Relaxed structures from a DFT study of Mn on Nb's site in Nb (Im-3m)

They can include metastable forms and reference structures, such as a clean host or a free molecule. Learned potentials proposed many of the starting structures, and made any amorphous part.

A periodic cell (MnNb215, net moment 1.9 μB), relaxed in r2SCAN:
216
Lattice="-9.9131 9.9131 9.9131 9.9131 -9.9131 9.9131 9.9131 9.9131 -9.9131" pbc="T T T"
Nb 8.262 8.262 -8.262
Nb 6.605 6.605 -6.605
Nb 9.913 6.614 -6.614
Nb 6.614 9.913 -6.614
Nb 4.957 4.957 -4.957
Nb 8.261 4.958 -4.958
Nb 11.566 4.958 -4.958
Nb 4.958 8.261 -4.958
Nb 8.266 8.266 -4.971
Nb 4.958 11.566 -4.958
Nb 3.308 3.308 -3.308
Nb 6.608 3.304 -3.304
Nb 9.913 3.304 -3.304
Nb 13.218 3.304 -3.304
Nb 3.304 6.608 -3.304
Nb 6.61 6.61 -3.305
Nb 9.913 6.61 -3.308
Nb 3.304 9.913 -3.304
Nb 6.61 9.913 -3.308
Nb 3.304 13.218 -3.304
Nb 1.651 1.651 -1.651
Nb 8.256 1.652 -1.652
Nb 11.57 1.652 -1.652
Nb 4.955 4.955 -1.653
Nb 8.26 4.957 -1.653
Nb 11.566 4.957 -1.653
Nb 1.652 8.256 -1.652
Nb 4.957 8.26 -1.653
Nb 8.261 8.261 -1.657
Nb 1.652 11.57 -1.652
Nb 4.957 11.566 -1.653
Nb 4.942 1.648 -1.648
Nb 14.884 1.648 -1.648
Nb 1.648 4.942 -1.648
Nb 1.648 14.884 -1.648
Mn 0 0 0
Nb 3.266 0 0
Nb 6.612 0 0
Nb 9.913 0 0
Nb 13.214 0 0
Nb 16.56 0 0
Nb 0 3.266 0
Nb 3.3 3.3 0
Nb 6.605 3.304 0
Nb 9.913 3.303 0
Nb 13.221 3.304 0
Nb 0 6.612 0
Nb 3.304 6.605 0
Nb 6.609 6.609 0
Nb 9.913 6.61 0
Nb 0 9.913 0
Nb 3.303 9.913 0
Nb 6.61 9.913 0
Nb 0 13.214 0
Nb 3.304 13.221 0
Nb 0 16.56 0
Nb 4.942 -1.648 1.648
Nb 14.884 -1.648 1.648
Nb 4.942 1.648 1.648
Nb 14.884 1.648 1.648
Nb -1.648 4.942 1.648
Nb 1.648 4.942 1.648
Nb -1.648 14.884 1.648
Nb 1.648 14.884 1.648
Nb 1.651 -1.651 1.651
Nb 8.256 -1.652 1.652
Nb 11.57 -1.652 1.652
Nb -1.651 1.651 1.651
Nb 1.651 1.651 1.651
Nb 8.256 1.652 1.652
Nb 11.57 1.652 1.652
Nb 4.955 4.955 1.653
Nb 8.26 4.957 1.653
Nb 11.566 4.957 1.653
Nb -1.652 8.256 1.652
Nb 1.652 8.256 1.652
Nb 4.957 8.26 1.653
Nb 8.261 8.261 1.657
Nb -1.652 11.57 1.652
Nb 1.652 11.57 1.652
Nb 4.957 11.566 1.653
Nb 3.308 -3.308 3.308
Nb 6.608 -3.304 3.304
Nb 9.913 -3.304 3.304
Nb 13.218 -3.304 3.304
Nb 0 0 3.266
Nb 3.3 0 3.3
Nb 6.605 0 3.304
Nb 9.913 0 3.303
Nb 13.221 0 3.304
Nb -3.308 3.308 3.308
Nb 0 3.3 3.3
Nb 3.308 3.308 3.308
Nb 6.608 3.304 3.304
Nb 9.913 3.304 3.304
Nb 13.218 3.304 3.304
Nb -3.304 6.608 3.304
Nb 0 6.605 3.304
Nb 3.304 6.608 3.304
Nb 6.61 6.61 3.305
Nb 9.913 6.61 3.308
Nb -3.304 9.913 3.304
Nb 0 9.913 3.303
Nb 3.304 9.913 3.304
Nb 6.61 9.913 3.308
Nb -3.304 13.218 3.304
Nb 0 13.221 3.304
Nb 3.304 13.218 3.304
Nb 1.648 -1.648 4.942
Nb -1.648 1.648 4.942
Nb 1.648 1.648 4.942
Nb 4.957 -4.957 4.957
Nb 8.261 -4.958 4.958
Nb 11.566 -4.958 4.958
Nb 4.955 -1.653 4.955
Nb 8.26 -1.653 4.957
Nb 11.566 -1.653 4.957
Nb 4.955 1.653 4.955
Nb 8.26 1.653 4.957
Nb 11.566 1.653 4.957
Nb -4.957 4.957 4.957
Nb -1.653 4.955 4.955
Nb 1.653 4.955 4.955
Nb 4.957 4.957 4.957
Nb 8.261 4.958 4.958
Nb 11.566 4.958 4.958
Nb -4.958 8.261 4.958
Nb -1.653 8.26 4.957
Nb 1.653 8.26 4.957
Nb 4.958 8.261 4.958
Nb 8.266 8.266 4.971
Nb -4.958 11.566 4.958
Nb -1.653 11.566 4.957
Nb 1.653 11.566 4.957
Nb 4.958 11.566 4.958
Nb 6.605 -6.605 6.605
Nb 9.913 -6.614 6.614
Nb 3.304 -3.304 6.608
Nb 6.61 -3.305 6.61
Nb 9.913 -3.308 6.61
Nb 0 0 6.612
Nb 3.304 0 6.605
Nb 6.609 0 6.609
Nb 9.913 0 6.61
Nb -3.304 3.304 6.608
Nb 0 3.304 6.605
Nb 3.304 3.304 6.608
Nb 6.61 3.305 6.61
Nb 9.913 3.308 6.61
Nb -6.605 6.605 6.605
Nb -3.305 6.61 6.61
Nb 0 6.609 6.609
Nb 3.305 6.61 6.61
Nb 6.605 6.605 6.605
Nb 9.913 6.614 6.614
Nb -6.614 9.913 6.614
Nb -3.308 9.913 6.61
Nb 0 9.913 6.61
Nb 3.308 9.913 6.61
Nb 6.614 9.913 6.614
Nb 8.262 -8.262 8.262
Nb 4.958 -4.958 8.261
Nb 8.266 -4.971 8.266
Nb 1.652 -1.652 8.256
Nb 4.957 -1.653 8.26
Nb 8.261 -1.657 8.261
Nb -1.652 1.652 8.256
Nb 1.652 1.652 8.256
Nb 4.957 1.653 8.26
Nb 8.261 1.657 8.261
Nb -4.958 4.958 8.261
Nb -1.653 4.957 8.26
Nb 1.653 4.957 8.26
Nb 4.958 4.958 8.261
Nb 8.266 4.971 8.266
Nb -8.262 8.262 8.262
Nb -4.971 8.266 8.266
Nb -1.657 8.261 8.261
Nb 1.657 8.261 8.261
Nb 4.971 8.266 8.266
Nb 8.262 8.262 8.262
Nb 6.614 -6.614 9.913
Nb 3.304 -3.304 9.913
Nb 6.61 -3.308 9.913
Nb 0 0 9.913
Nb 3.303 0 9.913
Nb 6.61 0 9.913
Nb -3.304 3.304 9.913
Nb 0 3.303 9.913
Nb 3.304 3.304 9.913
Nb 6.61 3.308 9.913
Nb -6.614 6.614 9.913
Nb -3.308 6.61 9.913
Nb 0 6.61 9.913
Nb 3.308 6.61 9.913
Nb 6.614 6.614 9.913
Nb 4.958 -4.958 11.566
Nb 1.652 -1.652 11.57
Nb 4.957 -1.653 11.566
Nb -1.652 1.652 11.57
Nb 1.652 1.652 11.57
Nb 4.957 1.653 11.566
Nb -4.958 4.958 11.566
Nb -1.653 4.957 11.566
Nb 1.653 4.957 11.566
Nb 4.958 4.958 11.566
Nb 3.304 -3.304 13.218
Nb 0 0 13.214
Nb 3.304 0 13.221
Nb -3.304 3.304 13.218
Nb 0 3.304 13.221
Nb 3.304 3.304 13.218
Nb 1.648 -1.648 14.884
Nb -1.648 1.648 14.884
Nb 1.648 1.648 14.884
Nb 0 0 16.56
